Relaxed structures: Si0.09375Ge0.90625/Si on Si0.75Ge0.25(110)

Each layer is strained to the substrate's lattice, and an alloy is one quasirandom cell.

A superlattice of the two layers (Ge58Si70), relaxed in r2SCAN:
128
Lattice="7.7584 0 0 0 10.972 0 0 0 31.4119" pbc="T T T"
Si 0 0.048 1.008
Ge 3.88 0.027 0.967
Ge 1.936 4.08 0.979
Ge 5.823 4.079 0.97
Ge 0 5.516 0.965
Ge 3.88 5.508 0.976
Ge 1.907 9.601 0.971
Ge 5.851 9.598 0.976
Si 0.001 1.334 2.985
Ge 3.879 1.353 3.001
Ge 1.908 2.737 3.011
Ge 5.851 2.735 2.998
Ge 0.003 6.834 3.006
Ge 3.877 6.838 3.006
Ge 1.937 8.256 2.999
Ge 5.822 8.254 3.009
Ge 0.004 0.048 5.006
Ge 3.875 0.025 5.031
Ge 5.827 4.086 5.022
Ge 0.006 5.497 5.031
Ge 3.873 5.488 5.03
Ge 1.934 9.59 5.023
Ge 5.825 9.599 5.03
Ge 1.931 4.06 5.061
Ge 3.852 1.38 7.049
Ge -0.001 6.841 7.049
Ge 0.026 1.353 7.076
Si 1.932 2.75 7.058
Ge 5.825 2.755 7.051
Ge 3.88 6.849 7.051
Ge 1.932 8.258 7.052
Ge 5.827 8.26 7.053
Ge 1.936 4.07 9.046
Si 0.004 0.041 9.086
Ge 3.876 0.023 9.065
Ge 5.822 4.093 9.073
Ge 0.005 5.497 9.067
Ge 3.874 5.492 9.067
Ge 1.909 9.614 9.072
Ge 5.85 9.619 9.07
Si 0.002 1.334 11.051
Ge 3.878 1.354 11.091
Ge 1.908 2.732 11.084
Ge 5.851 2.729 11.084
Ge 0.005 6.836 11.092
Ge 3.875 6.842 11.082
Ge 1.937 8.255 11.086
Ge 5.822 8.252 11.086
Ge 0.004 0.05 13.072
Ge 3.876 0.026 13.121
Ge 1.932 4.06 13.131
Ge 5.826 4.083 13.106
Ge 0.005 5.501 13.12
Ge 3.874 5.488 13.102
Ge 1.934 9.586 13.112
Ge 5.825 9.593 13.113
Ge 0.026 1.363 15.134
Si 1.938 2.769 15.146
Ge 3.88 6.825 15.138
Ge 1.938 8.259 15.149
Ge 5.82 8.261 15.146
Ge 3.852 1.365 15.155
Ge 5.819 2.772 15.152
Ge -0.001 6.827 15.154
Si 1.94 4.112 17.079
Si 5.818 4.135 17.113
Si 0.004 5.46 17.111
Si 3.875 5.463 17.104
Si 1.941 9.619 17.114
Si 5.817 9.627 17.105
Si 0.004 10.958 17.098
Si 3.875 10.96 17.111
Si 0 1.38 18.995
Si 3.879 1.38 19.004
Si 1.94 2.733 18.991
Si 5.818 2.733 19.001
Si 0.002 6.865 18.998
Si 3.877 6.864 18.995
Si 1.939 8.219 19.002
Si 5.819 8.22 18.993
Si 1.939 4.121 20.898
Si 5.819 4.12 20.906
Si -0.001 5.481 20.904
Si 3.88 5.481 20.904
Si 1.939 9.606 20.906
Si 5.819 9.603 20.903
Si -0.001 10.965 20.903
Si 3.88 10.964 20.906
Si 0 1.376 22.815
Si 3.879 1.376 22.812
Si 1.939 2.737 22.808
Si 5.819 2.737 22.813
Si 0 6.863 22.813
Si 3.879 6.863 22.813
Si 1.939 8.224 22.814
Si 5.819 8.223 22.813
Si 1.939 4.119 24.719
Si 5.819 4.119 24.721
Si 0 5.48 24.719
Si 3.879 5.479 24.721
Si 1.94 9.606 24.723
Si 5.819 9.606 24.722
Si 0 10.968 24.729
Si 3.879 10.967 24.721
Si 0 1.379 26.642
Si 3.879 1.379 26.628
Si 1.94 2.739 26.63
Si 5.818 2.739 26.63
Si 0 6.862 26.626
Si 3.879 6.86 26.632
Si 1.94 8.221 26.629
Si 5.819 8.221 26.628
Si 1.939 4.123 28.54
Si 5.82 4.123 28.537
Si 0 5.476 28.531
Si 3.879 5.481 28.545
Si 1.94 9.61 28.532
Si 5.819 9.61 28.532
Si 0 10.961 28.55
Si 3.879 10.963 28.531
Si 3.88 1.391 30.419
Si 1.935 2.717 30.428
Si 5.824 2.717 30.423
Si 0 6.879 30.417
Si 3.879 6.887 30.435
Si 1.933 8.221 30.427
Si 5.825 8.221 30.429
Si 0 1.368 30.464
